Relaxed crystal structures

MgBeSe2 (I-42d), relaxed in HSE06:
{"group": "I-42d", "cell": {"a": 5.642, "c": 10.721}, "sites": [["Mg", "4a", 0, 0, 0], ["Be", "4b", 0, 0, 0.5], ["Se", "8d", 0.2984, 0.25, 0.125]]}

Mg5SeS4 (R3m), relaxed in HSE06:
{"group": "R3m", "cell": {"a": 4.046, "c": 49.521}, "sites": [["Se", "3a", 0, 0, 0], ["Mg", "3a", 0, 0, 0.3528], ["S", "3a", 0, 0, 0.4023], ["Mg", "3a", 0, 0, 0.7516], ["S", "3a", 0, 0, 0.8011], ["Mg", "3a", 0, 0, 0.1504], ["S", "3a", 0, 0, 0.1999], ["Mg", "3a", 0, 0, 0.5493], ["S", "3a", 0, 0, 0.5988], ["Mg", "3a", 0, 0, 0.948]]}

Mg4ZnSeS4 (R3m), relaxed in HSE06:
{"group": "R3m", "cell": {"a": 4.013, "c": 49.101}, "sites": [["Se", "3a", 0, 0, 0], ["Zn", "3a", 0, 0, 0.3508], ["S", "3a", 0, 0, 0.3986], ["Mg", "3a", 0, 0, 0.748], ["S", "3a", 0, 0, 0.798], ["Mg", "3a", 0, 0, 0.1478], ["S", "3a", 0, 0, 0.1978], ["Mg", "3a", 0, 0, 0.5476], ["S", "3a", 0, 0, 0.5976], ["Mg", "3a", 0, 0, 0.9474]]}
